Relaxed structures from a DFT study of these cases:
- an N dangling bond (backed by two Si) with added H near the interface of SiO2 on Si3N4
- an N dangling bond (backed by two Si) near the interface of SiO2 on Si3N4

They can include metastable forms and reference structures, such as a clean host or a free molecule. Learned potentials proposed many of the starting structures, and made any amorphous part.

A periodic cell (H10N81O75Si97, charge +3), relaxed in r2SCAN:
263
Lattice="11.3 0 0 0 11.3 0 0.0291 0.0511 25.4063" pbc="T T T"
O 8.436 8.853 -0.002
O 6.299 10.133 0.12
Si 6.891 8.623 0.225
N 1.812 6.462 0.323
Si 3.214 9.726 0.271
O 10.544 10.582 0.306
O 8.987 5.895 0.383
N 10.731 7.864 0.423
Si 9.649 2.247 0.645
O 4.999 5.942 0.809
N 4.19 8.361 0.793
O 11.085 2.954 0.948
N 1.691 9.251 0.871
Si 1.157 2.022 1.042
Si 6.118 4.799 1.063
N 3.779 11.138 1.086
N 8.307 3.075 1.25
Si 3.484 3.824 1.311
Si 5.514 10.914 1.251
Si 10.024 6.612 1.385
N 6.265 1.033 1.608
O 2.559 2.538 1.677
N 5.093 3.512 1.726
N 9.278 0.858 1.823
N 6.638 7.976 1.841
Si 1.549 6.13 1.939
Si 10.641 11.118 1.855
Si 7.784 1.579 2.039
N 11.221 5.519 1.995
N 0.68 0.889 2.218
N 2.735 4.965 2.334
Si 5.025 8.397 2.349
N 7.112 5.267 2.425
Si 1.317 9.183 2.561
Si 5.53 2.159 2.716
Si 8.043 3.872 2.745
N 5.187 10.047 2.77
Si 7.412 6.9 2.918
N 9.158 7.079 2.922
H 10.281 9.052 2.92
N 10.996 9.77 2.851
Si 3.752 11.037 2.88
N 1.5 7.54 3.066
N 7.099 2.534 3.393
Si 10.99 4.628 3.433
H 3.672 6.833 3.444
N 2.389 10.185 3.503
N 4.315 1.265 3.634
N 0.881 3.441 3.75
N 9.479 3.885 3.707
N 4.431 7.459 3.682
Si 0.709 1.71 3.814
Si 2.395 4.247 3.841
H 9.688 1.591 3.869
N 10.46 1.325 4.459
Si 9.694 6.74 4.551
N 6.861 7.236 4.608
N 2.438 5.673 4.736
N 11.183 5.997 4.653
Si 1.364 6.923 4.705
N 1.952 1.148 4.902
N 3.432 3.52 5.001
Si 3.526 1.857 5.101
Si 1.893 10.722 5.078
H 7.403 2.4 5.195
Si 5.243 7.131 5.152
N 8.547 5.528 5.286
Si 9.05 3.906 5.404
N 0.328 10.406 5.662
Si 10.279 0.308 5.758
N 9.269 7.798 5.859
N 8.048 2.66 5.957
Si 3.296 4.969 5.97
N 4.865 5.641 6.048
Si 7.821 6.841 5.996
N 1.85 7.71 6.202
N 3.08 10.15 6.225
H 10.919 4.893 6.3
N 8.918 10.69 6.276
H 5.556 10.632 6.432
N 5.059 8.221 6.549
N 10.219 4.219 6.612
N 4.185 1.527 6.682
Si 3.337 8.534 6.773
Si 9.307 9.102 6.91
Si 4.289 11.13 6.972
N 10.748 0.872 7.279
N 2.257 5.18 7.375
N 7.004 6.548 7.444
Si 0.374 10.651 7.361
Si 5.793 5.258 7.47
Si 7.448 2.477 7.553
N 6.055 3.537 7.656
Si 1.803 6.808 7.731
N 7.696 9.162 7.749
Si 7.974 10.9 7.749
N 6.792 0.863 7.928
Si 6.341 8.13 7.895
N 10.765 9.315 7.95
N 1.632 0.222 8.148
Si 4.653 2.548 8.09
N 0.541 3.189 8.277
Si 10.207 3.819 8.271
N 3.162 7.705 8.317
Si 0.521 1.5 8.402
N 8.905 2.721 8.519
Si 1.943 4.095 8.652
N 4.218 10.843 8.696
N 3.237 3.094 8.878
N 4.881 5.542 8.864
N 0.572 6.976 8.932
N 8.882 11.18 9.188
Si 5.655 0.374 9.252
Si 0.247 8.632 9.3
Si 2.606 10.987 9.438
Si 4.283 7.015 9.465
N 5.6 8.148 9.473
Si 9.393 1.479 9.618
N 10.175 4.913 9.568
H 5.212 4.967 9.633
N 5.081 1.867 9.707
N 1.725 9.545 9.859
N 11.091 1.297 9.965
H 9.292 4.994 10.055
N 1.659 4.84 10.179
Si 0.208 5.784 10.214
N 6.466 10.64 10.293
Si 3.561 2.319 10.433
N 2.411 1.013 10.663
Si 8.048 11.157 10.685
H 8.836 7.184 10.884
N 10.92 8.751 10.879
Si 5.85 9.14 10.858
N 8.431 1.551 11.018
N 3.825 6.501 11.042
Si 0.664 0.885 11.393
Si 2.883 5.028 11.383
Si 1.186 9.231 11.483
N 3.652 3.495 11.716
N 11.122 6.332 11.827
Si 9.926 7.652 11.766
O 7.026 8.723 11.923
N 4.447 9.188 11.908
N 8.716 10.71 12.234
Si 3.744 7.649 12.331
N 1.001 10.707 12.268
N 2.023 8.021 12.4
Si 9.111 1.153 12.528
N 10.797 1.602 12.599
O 2.171 5.431 12.791
O 5.598 4.755 12.924
Si 1.104 6.649 12.956
Si 7.436 9.893 13.017
N 6.108 11.05 13.025
Si 4.538 3.542 13.267
N 9.592 8.219 13.311
Si 4.607 10.262 13.307
O 5.436 2.24 13.546
O 3.282 11.162 13.544
O 8.066 1.591 13.702
N 4.657 7.067 13.754
Si 1.712 10.764 13.83
Si 6.017 5.954 13.931
O 7.437 6.773 13.916
Si 6.516 1.142 13.963
Si 0.126 1.904 14.157
O 1.233 3.067 14.168
O 0.798 6.91 14.526
Si 8.455 7.94 14.526
O 0.89 0.557 14.635
O 3.62 3.741 14.618
O 1.597 9.427 14.676
N 7.522 9.404 14.666
N 4.866 9.534 14.887
O 10.265 2.222 15.203
O 6.179 5.149 15.332
Si 4.507 7.895 15.273
Si 2.262 3.281 15.429
O 6.366 0.526 15.469
Si 1.51 8.035 15.478
Si 6.282 10.198 15.684
O 3.036 7.613 15.835
O 9.15 7.761 15.959
O 2.438 1.855 16.23
O 5.64 7.397 16.33
O 1.532 4.35 16.45
Si 6.344 5.962 16.727
Si 10.241 2.004 16.81
O 10.526 5.788 16.822
O 0.8 8.263 16.89
O 8.745 1.552 17.143
O 0.087 0.966 17.247
Si 9.327 6.784 17.238
O 7.844 6.099 17.315
O 6.123 9.953 17.27
Si 1.692 0.901 17.378
Si 0.223 4.662 17.415
O 1.976 10.58 17.483
O 10.586 3.366 17.57
O 5.476 5.146 17.769
Si 1.213 9.271 18.113
O 4.682 2.795 18.356
Si 7.972 1.789 18.538
O 7.278 3.253 18.581
O 6.835 0.696 18.695
O 2.254 1.596 18.73
Si 5.801 3.906 18.742
O 9.681 7.511 18.654
O 11.09 9.727 18.742
Si 5.817 10.778 18.653
O 4.363 0.168 18.771
O 0.617 5.112 18.901
Si 3.822 1.658 19.129
O 2.092 8.401 19.19
Si 9.979 8.851 19.539
O 9.054 1.494 19.694
O 8.555 9.573 19.77
O 6.023 9.84 19.96
O 5.731 4.596 20.196
O 3.844 6.559 20.205
Si 0.745 4.979 20.505
Si 2.512 7.467 20.468
O 3.937 2.125 20.669
O 1.833 3.806 20.743
O 1.324 6.444 20.946
Si 7.374 9.848 20.86
O 10.608 8.745 21.047
Si 4.835 5.603 21.084
Si 8.964 0.998 21.23
O 10.655 4.557 21.296
Si 3.139 3.244 21.512
O 7.666 11.33 21.497
O 10.237 0.075 21.608
O 2.898 8.462 21.708
O 8.947 2.417 22.023
O 3.979 4.553 21.989
O 5.798 6.523 21.986
O 7.285 8.716 22.025
Si 10.836 9.967 22.113
Si 10.039 3.547 22.442
O 1.113 10.275 22.366
O 2.672 2.442 22.817
Si 6.827 7.395 22.852
Si 2.19 9.215 22.929
O 11.27 2.657 22.989
O 8.108 6.489 23.287
O 10.124 9.456 23.481
Si 1.397 2.908 23.651
O 9.343 4.308 23.715
O 1.441 4.591 23.754
O 1.286 8.149 23.773
O 3.686 6.536 23.986
O 3.223 9.835 24.044
Si 8.338 5.351 24.425
N 6.133 7.768 24.398
Si 2.547 5.482 24.543
H 9.573 1.774 24.696
O 1.494 1.858 24.899
O 6.917 4.765 25.016
Si 4.711 7.15 25.105
Si 9.976 9.268 25.061
O 3.38 4.237 25.175
Si 1.082 7.972 25.351

A periodic cell (H10N81O75Si97, charge +1, net moment 2 μB), relaxed in r2SCAN:
263
Lattice="11.3 0 0 0 11.3 0 0.0291 0.0511 25.4063" pbc="T T T"
O 6.311 10.134 0.138
Si 6.879 8.615 0.237
N 1.806 6.466 0.331
Si 3.215 9.725 0.299
O 10.512 10.579 0.305
O 8.996 5.889 0.379
N 10.724 7.858 0.426
Si 9.646 2.237 0.66
O 4.993 5.931 0.799
N 4.194 8.362 0.815
O 11.084 2.947 0.938
N 1.676 9.262 0.869
Si 1.155 2.013 1.048
Si 6.115 4.798 1.069
N 3.776 11.139 1.088
N 8.303 3.072 1.246
Si 3.48 3.822 1.314
Si 5.506 10.9 1.273
Si 10.024 6.606 1.397
N 6.258 1.032 1.6
O 2.555 2.536 1.674
N 5.09 3.509 1.722
N 9.272 0.857 1.832
N 6.644 7.962 1.84
Si 10.633 11.109 1.86
Si 7.771 1.575 2.038
N 11.222 5.51 1.994
Si 1.548 6.133 1.95
N 0.67 0.884 2.217
N 2.73 4.961 2.333
N 7.116 5.264 2.422
Si 5.038 8.408 2.371
Si 1.313 9.187 2.565
Si 5.521 2.15 2.715
Si 8.041 3.867 2.745
N 5.211 10.047 2.801
Si 7.41 6.902 2.931
N 9.161 7.069 2.926
H 10.275 9.044 2.923
N 10.986 9.764 2.85
Si 3.762 11.013 2.881
N 1.494 7.539 3.067
N 7.093 2.532 3.388
Si 10.992 4.624 3.438
H 3.691 6.83 3.464
N 2.387 10.179 3.507
N 4.312 1.261 3.633
N 0.882 3.435 3.746
N 9.48 3.878 3.702
N 4.444 7.463 3.696
Si 0.707 1.702 3.825
Si 2.397 4.243 3.845
H 9.69 1.537 3.852
N 10.459 1.323 4.467
Si 9.702 6.738 4.558
N 6.876 7.234 4.608
N 2.445 5.67 4.73
N 11.19 5.992 4.65
Si 1.375 6.923 4.713
N 1.953 1.143 4.903
N 3.437 3.518 4.995
Si 3.526 1.855 5.104
Si 1.896 10.712 5.089
H 7.398 2.386 5.202
Si 5.26 7.155 5.174
N 8.552 5.516 5.289
Si 9.049 3.889 5.399
N 0.332 10.399 5.666
Si 10.286 0.301 5.77
N 9.282 7.783 5.869
N 8.046 2.65 5.956
Si 3.31 4.974 5.969
N 4.874 5.642 6.048
Si 7.825 6.838 6
N 1.864 7.708 6.199
N 3.084 10.144 6.231
H 10.923 4.884 6.288
N 8.919 10.681 6.268
H 5.559 10.667 6.423
N 5.09 8.259 6.54
N 10.209 4.228 6.604
N 4.179 1.532 6.684
Si 3.37 8.523 6.781
Si 9.313 9.099 6.914
Si 4.289 11.13 6.973
N 10.747 0.865 7.29
N 2.264 5.174 7.368
N 7.009 6.546 7.446
Si 0.378 10.65 7.367
Si 5.792 5.258 7.469
Si 7.451 2.471 7.56
N 6.062 3.534 7.659
Si 1.827 6.807 7.733
N 7.705 9.157 7.753
Si 7.98 10.897 7.75
N 6.794 0.862 7.928
Si 6.332 8.138 7.878
N 10.774 9.306 7.947
N 1.64 0.227 8.146
Si 4.659 2.547 8.093
N 0.554 3.184 8.253
Si 10.224 3.805 8.264
N 3.179 7.689 8.309
Si 0.526 1.501 8.403
N 8.913 2.72 8.513
Si 1.947 4.084 8.639
N 4.221 10.844 8.699
N 3.244 3.09 8.879
N 4.893 5.534 8.875
N 0.588 6.975 8.937
N 8.891 11.17 9.183
Si 5.66 0.372 9.253
Si 0.257 8.634 9.3
Si 2.601 10.979 9.442
Si 4.286 7.016 9.456
N 5.608 8.147 9.475
Si 9.401 1.468 9.609
N 10.188 4.907 9.556
H 5.25 4.977 9.644
N 5.087 1.865 9.712
N 1.71 9.558 9.87
N 11.093 1.303 9.97
H 9.31 4.968 10.053
N 1.67 4.832 10.171
Si 0.223 5.775 10.202
N 6.475 10.637 10.294
Si 3.561 2.311 10.43
N 2.413 1.009 10.669
Si 8.065 11.148 10.677
H 8.815 7.153 10.903
N 10.9 8.743 10.87
Si 5.847 9.142 10.86
N 8.437 1.546 11.006
N 3.827 6.507 11.039
Si 0.657 0.882 11.386
Si 2.892 5.034 11.369
Si 1.165 9.241 11.478
N 3.657 3.497 11.714
Si 9.949 7.614 11.727
N 11.123 6.298 11.828
O 7.017 8.739 11.947
N 4.442 9.197 11.913
N 8.714 10.705 12.236
Si 3.738 7.658 12.327
N 0.963 10.707 12.277
N 2.011 8.028 12.399
Si 9.096 1.14 12.517
N 10.782 1.604 12.602
O 2.174 5.428 12.78
O 5.601 4.77 12.92
Si 1.109 6.646 12.941
Si 7.402 9.95 13.012
N 6.073 11.084 13.027
Si 4.535 3.561 13.258
N 9.651 8.161 13.322
Si 4.589 10.27 13.325
O 3.255 11.17 13.533
O 5.433 2.272 13.582
O 8.056 1.597 13.697
N 4.632 7.071 13.753
Si 1.692 10.765 13.817
Si 5.993 5.984 13.924
O 7.434 6.78 13.932
Si 6.504 1.155 13.97
Si 0.114 1.901 14.147
O 1.218 3.072 14.168
O 0.798 6.9 14.52
Si 8.422 7.974 14.523
O 0.886 0.565 14.645
O 3.607 3.76 14.614
N 7.562 9.459 14.65
O 1.567 9.436 14.684
N 4.838 9.56 14.901
O 10.266 2.232 15.211
O 6.159 5.166 15.326
Si 4.494 7.93 15.254
Si 2.254 3.291 15.414
O 6.369 0.539 15.479
Si 1.51 8.033 15.464
Si 6.273 10.199 15.649
O 3.029 7.617 15.839
O 9.151 7.768 15.941
O 2.438 1.869 16.229
O 5.621 7.416 16.329
O 1.519 4.353 16.449
Si 6.324 5.984 16.712
Si 10.244 2.007 16.809
O 10.505 5.785 16.82
O 0.796 8.254 16.886
O 8.751 1.551 17.152
Si 9.312 6.794 17.222
O 0.09 0.972 17.258
O 7.826 6.119 17.308
O 6.158 9.96 17.254
Si 1.697 0.902 17.364
Si 0.212 4.665 17.408
O 1.974 10.58 17.48
O 10.58 3.367 17.581
O 5.478 5.154 17.768
Si 1.213 9.265 18.099
O 4.692 2.799 18.358
Si 7.977 1.792 18.542
O 7.286 3.259 18.585
O 9.674 7.517 18.642
Si 5.833 10.775 18.628
O 6.837 0.706 18.712
O 2.265 1.589 18.722
Si 5.808 3.915 18.736
O 11.092 9.725 18.737
O 4.377 0.167 18.756
O 0.607 5.122 18.895
Si 3.832 1.654 19.119
O 2.088 8.402 19.191
Si 9.981 8.851 19.533
O 9.059 1.496 19.7
O 8.56 9.576 19.771
O 6.03 9.841 19.945
O 5.735 4.603 20.192
O 3.84 6.561 20.204
Si 0.741 4.978 20.498
Si 2.508 7.47 20.47
O 3.934 2.121 20.663
O 1.834 3.806 20.725
O 1.321 6.442 20.942
Si 7.373 9.843 20.857
O 10.611 8.74 21.041
Si 4.835 5.607 21.083
Si 8.97 0.99 21.233
O 10.654 4.551 21.289
Si 3.135 3.243 21.503
O 7.669 11.325 21.497
O 10.242 0.065 21.606
O 2.892 8.457 21.714
O 8.954 2.409 22.027
O 3.978 4.55 21.976
O 5.795 6.527 21.983
O 7.278 8.71 22.018
Si 10.84 9.955 22.119
Si 10.04 3.547 22.447
O 1.117 10.264 22.368
O 2.664 2.447 22.808
Si 6.817 7.397 22.869
Si 2.19 9.204 22.949
O 11.277 2.665 22.986
O 8.102 6.484 23.283
O 10.126 9.447 23.481
Si 1.401 2.919 23.662
O 9.337 4.313 23.705
O 1.443 4.602 23.747
O 1.275 8.14 23.78
O 3.68 6.541 23.994
O 3.224 9.817 24.058
Si 8.334 5.354 24.431
N 6.119 7.774 24.396
Si 2.542 5.492 24.558
H 9.568 1.77 24.708
O 1.496 1.864 24.898
O 6.915 4.765 25.015
Si 4.703 7.164 25.124
Si 9.965 9.257 25.066
O 3.365 4.233 25.175
Si 1.08 7.983 25.368
O 8.453 8.876 25.367

A periodic cell (H10N81O75Si97, net moment 1 μB), relaxed in r2SCAN:
263
Lattice="11.3 0 0 0 11.3 0 0.0291 0.0511 25.4063" pbc="T T T"
O 6.306 10.144 0.131
Si 6.875 8.623 0.235
N 1.798 6.466 0.333
Si 3.216 9.73 0.299
O 10.51 10.586 0.309
O 9.004 5.896 0.36
N 10.722 7.861 0.417
Si 9.634 2.252 0.675
O 4.997 5.926 0.784
N 4.19 8.365 0.806
O 11.088 2.943 0.924
N 1.677 9.265 0.865
Si 1.158 2.012 1.045
Si 6.129 4.802 1.075
N 3.779 11.147 1.079
N 8.307 3.099 1.283
Si 3.483 3.827 1.315
Si 5.513 10.914 1.274
Si 10.014 6.613 1.402
N 6.27 1.042 1.609
O 2.561 2.535 1.66
N 5.092 3.514 1.718
N 9.265 0.864 1.812
N 6.633 7.965 1.822
Si 10.624 11.123 1.872
N 11.209 5.502 1.993
Si 1.531 6.127 1.954
Si 7.78 1.596 2.067
N 0.681 0.878 2.206
N 2.722 4.96 2.33
N 7.114 5.283 2.424
Si 5.035 8.415 2.366
Si 1.307 9.187 2.564
Si 5.523 2.159 2.719
Si 8.042 3.893 2.795
N 10.984 9.766 2.843
N 5.21 10.055 2.792
Si 7.399 6.926 2.946
N 9.156 7.105 2.894
H 10.271 9.05 2.939
Si 3.761 11.019 2.876
N 1.479 7.538 3.067
N 7.082 2.547 3.407
Si 10.986 4.609 3.447
H 3.627 6.886 3.463
N 2.388 10.178 3.5
N 4.311 1.265 3.627
N 0.886 3.421 3.734
N 9.497 3.84 3.731
N 4.409 7.483 3.682
Si 0.714 1.69 3.821
Si 2.39 4.239 3.845
H 9.728 1.859 4.079
N 10.468 1.275 4.437
Si 9.663 6.71 4.532
N 11.167 5.986 4.637
N 6.831 7.373 4.579
N 2.422 5.665 4.729
Si 1.346 6.914 4.717
N 1.963 1.135 4.897
N 3.439 3.519 4.99
Si 3.529 1.857 5.102
N 8.445 5.542 5.116
Si 1.899 10.708 5.086
H 7.419 2.443 5.209
Si 5.246 7.201 5.154
Si 9.035 4.006 5.453
N 0.332 10.402 5.657
Si 10.284 0.302 5.769
N 9.274 7.767 5.846
Si 7.791 6.835 5.923
N 8.073 2.691 5.962
Si 3.31 4.981 5.961
N 4.871 5.658 6.021
N 1.851 7.695 6.207
N 3.079 10.135 6.229
N 8.923 10.671 6.264
H 10.861 4.973 6.375
H 5.561 10.669 6.398
N 5.068 8.267 6.552
N 4.181 1.527 6.682
N 10.179 4.276 6.654
Si 3.356 8.514 6.792
Si 9.304 9.074 6.889
Si 4.293 11.122 6.958
N 10.745 0.848 7.301
N 2.275 5.161 7.371
Si 5.797 5.261 7.434
N 7.01 6.543 7.4
Si 0.371 10.636 7.362
Si 7.475 2.474 7.553
N 6.071 3.533 7.649
Si 1.823 6.787 7.737
N 7.701 9.149 7.742
Si 7.987 10.883 7.739
N 6.805 0.856 7.918
Si 6.332 8.125 7.853
N 10.774 9.284 7.937
N 1.643 0.203 8.14
Si 4.678 2.543 8.086
N 0.59 3.148 8.283
Si 10.255 3.778 8.251
N 3.166 7.679 8.319
Si 0.536 1.483 8.408
N 8.928 2.696 8.521
Si 1.958 4.059 8.637
N 4.23 10.834 8.688
N 3.274 3.091 8.884
N 4.904 5.532 8.851
N 0.581 6.953 8.943
Si 5.674 0.361 9.237
N 8.891 11.146 9.18
Si 0.255 8.615 9.291
Si 4.292 7.004 9.441
Si 2.609 10.962 9.429
N 5.614 8.134 9.464
Si 9.411 1.443 9.601
N 10.22 4.843 9.592
H 5.268 4.97 9.612
N 5.106 1.851 9.71
N 1.714 9.544 9.867
N 11.095 1.253 9.973
H 9.334 4.913 10.071
N 1.695 4.827 10.171
Si 0.233 5.743 10.206
N 6.476 10.626 10.295
Si 3.578 2.297 10.419
N 2.427 0.993 10.662
Si 8.07 11.13 10.668
Si 5.854 9.126 10.843
H 8.826 7.128 10.916
N 10.909 8.727 10.87
N 8.445 1.524 11.005
N 3.852 6.492 11.037
Si 0.669 0.859 11.374
Si 2.912 5.022 11.361
Si 1.174 9.225 11.469
N 3.674 3.48 11.714
Si 9.966 7.594 11.728
N 11.139 6.282 11.837
O 7.018 8.721 11.942
N 4.452 9.184 11.909
N 8.723 10.683 12.232
Si 3.751 7.643 12.317
N 0.976 10.689 12.278
N 2.026 8.016 12.399
Si 9.108 1.117 12.508
N 10.792 1.581 12.602
O 2.2 5.417 12.781
O 5.619 4.754 12.922
Si 1.129 6.63 12.937
Si 7.409 9.932 13.001
N 6.082 11.069 13.027
Si 4.548 3.545 13.249
N 9.663 8.15 13.321
Si 4.598 10.257 13.315
O 3.268 11.161 13.535
O 5.45 2.262 13.587
O 8.073 1.575 13.697
N 4.647 7.058 13.751
Si 1.705 10.752 13.812
Si 6.005 5.971 13.92
O 7.449 6.764 13.937
Si 6.519 1.14 13.964
Si 0.127 1.884 14.139
O 1.23 3.057 14.161
O 0.818 6.885 14.52
Si 8.434 7.965 14.517
O 0.902 0.552 14.647
O 3.623 3.746 14.612
N 7.569 9.445 14.645
O 1.583 9.426 14.689
N 4.844 9.549 14.897
O 10.285 2.226 15.209
Si 4.507 7.918 15.247
O 6.169 5.156 15.327
Si 2.266 3.281 15.404
O 6.381 0.527 15.477
Si 1.527 8.02 15.459
Si 6.281 10.187 15.638
O 3.044 7.606 15.841
O 9.158 7.764 15.943
O 2.448 1.863 16.23
O 5.633 7.409 16.328
O 1.53 4.344 16.44
Si 6.335 5.978 16.708
Si 10.256 2.003 16.804
O 10.514 5.778 16.815
O 0.811 8.242 16.883
O 8.76 1.554 17.143
Si 9.321 6.788 17.218
O 6.165 9.952 17.247
O 0.098 0.966 17.261
O 7.837 6.109 17.308
Si 1.705 0.895 17.36
Si 0.225 4.66 17.4
O 1.981 10.573 17.479
O 10.593 3.363 17.578
O 5.488 5.151 17.768
Si 1.222 9.256 18.094
O 4.699 2.797 18.357
Si 7.986 1.788 18.534
O 7.293 3.254 18.584
O 9.683 7.507 18.642
Si 5.842 10.771 18.618
O 4.387 0.165 18.749
O 6.847 0.702 18.698
O 2.273 1.581 18.719
Si 5.816 3.913 18.736
O 11.099 9.714 18.731
O 0.621 5.12 18.885
Si 3.84 1.65 19.117
O 2.098 8.399 19.189
Si 9.988 8.844 19.532
O 9.07 1.488 19.688
O 8.566 9.57 19.761
O 6.038 9.841 19.936
O 5.745 4.603 20.19
O 3.843 6.554 20.198
Si 0.75 4.975 20.489
Si 2.515 7.468 20.471
O 3.941 2.117 20.66
O 1.848 3.807 20.71
O 1.325 6.441 20.934
Si 7.381 9.839 20.851
O 10.613 8.736 21.04
Si 4.842 5.607 21.081
Si 8.982 0.987 21.225
O 10.661 4.546 21.272
Si 3.14 3.241 21.501
O 7.678 11.324 21.484
O 10.252 0.059 21.593
O 2.899 8.453 21.712
O 8.964 2.408 22.011
O 3.989 4.545 21.97
O 5.797 6.534 21.972
O 7.283 8.708 22.008
Si 10.847 9.952 22.122
Si 10.046 3.548 22.441
O 1.126 10.257 22.353
O 2.664 2.447 22.801
Si 6.817 7.4 22.87
O 11.285 2.669 22.975
Si 2.196 9.201 22.952
O 8.099 6.483 23.271
O 10.134 9.456 23.482
Si 1.405 2.923 23.664
O 9.336 4.322 23.682
O 1.449 4.607 23.734
O 1.279 8.139 23.777
O 3.676 6.543 23.992
O 3.225 9.825 24.052
Si 8.335 5.357 24.428
N 6.114 7.784 24.386
Si 2.539 5.497 24.564
H 9.535 1.818 24.71
O 1.5 1.864 24.89
O 6.92 4.763 25.009
Si 4.703 7.166 25.123
Si 9.965 9.265 25.073
O 3.358 4.234 25.172
O 8.446 8.882 25.341
Si 1.077 7.985 25.37
